Relaxed structures: SrInSnH

Superlattices of SrInSnH and BaInSnH were built with (11-20) interfaces. Each has n planes of Sr and then n of Ba, and n was varied. Indices refer to the conventional cell of the ordered crystal (P3m1). Each stands free: its atoms and lattice relaxed, so the two kinds of layer share one in-plane lattice. The two pure crystals are given unstrained, in the same structure.

BaSrIn2Sn2H2 (Pm), 1 + 1 superlattice, relaxed in PBEsol (VASP):
{"group": "Pm", "cell": {"a": 5.156, "b": 4.701, "c": 8.113, "beta": 90.2}, "sites": [["Ba", "1a", 0.0246, 0, 0.0002], ["H", "1a", 0.0702, 0, 0.6587], ["H", "1b", 0.0887, 0.5, 0.1757], ["In", "1a", 0.4433, 0, 0.6636], ["In", "1b", 0.4637, 0.5, 0.1689], ["Sn", "1a", 0.6121, 0, 0.3368], ["Sn", "1b", 0.5948, 0.5, 0.8293], ["Sr", "1b", 0.025, 0.5, 0.5]]}

BaSrIn2Sn2H2 (Pm), 1 + 1 superlattice, relaxed in r2SCAN (VASP):
{"group": "Pm", "cell": {"a": 5.349, "b": 4.729, "c": 8.164, "beta": 90.2}, "sites": [["Ba", "1a", 0.0213, 0, 0.9997], ["H", "1a", 0.0835, 0, 0.6569], ["H", "1b", 0.1013, 0.5, 0.1777], ["In", "1a", 0.4422, 0, 0.6627], ["In", "1b", 0.4612, 0.5, 0.1697], ["Sn", "1a", 0.6074, 0, 0.3366], ["Sn", "1b", 0.5859, 0.5, 0.8296], ["Sr", "1b", 0.0195, 0.5, 0.5006]]}

BaSrIn2Sn2H2 (Pc), 2 + 2 superlattice, relaxed in PBEsol (VASP):
{"group": "Pc", "cell": {"a": 5.159, "b": 9.381, "c": 8.132, "beta": 90.01}, "sites": [["Ba", "2a", 0.0247, 0.3756, 0.5005], ["H", "2a", 0.0742, 0.1189, 0.6668], ["H", "2a", 0.0847, 0.3684, 0.1657], ["In", "2a", 0.4473, 0.1221, 0.6657], ["In", "2a", 0.46, 0.3722, 0.1676], ["Sn", "2a", 0.5964, 0.3719, 0.8331], ["Sn", "2a", 0.6094, 0.1219, 0.3343], ["Sr", "2a", 0.0256, 0.1259, 0.9996]]}

BaSrIn2Sn2H2 (Pc), 2 + 2 superlattice, relaxed in r2SCAN (VASP):
{"group": "Pc", "cell": {"a": 5.35, "b": 9.438, "c": 8.182, "beta": 90.01}, "sites": [["Ba", "2a", 0.0213, 0.3754, 0.5007], ["H", "2a", 0.0876, 0.1174, 0.6672], ["H", "2a", 0.0968, 0.3667, 0.1652], ["In", "2a", 0.4464, 0.1218, 0.666], ["In", "2a", 0.4573, 0.3716, 0.1673], ["Sn", "2a", 0.5891, 0.3721, 0.8329], ["Sn", "2a", 0.6033, 0.1219, 0.3346], ["Sr", "2a", 0.0206, 0.1254, 0.9994]]}
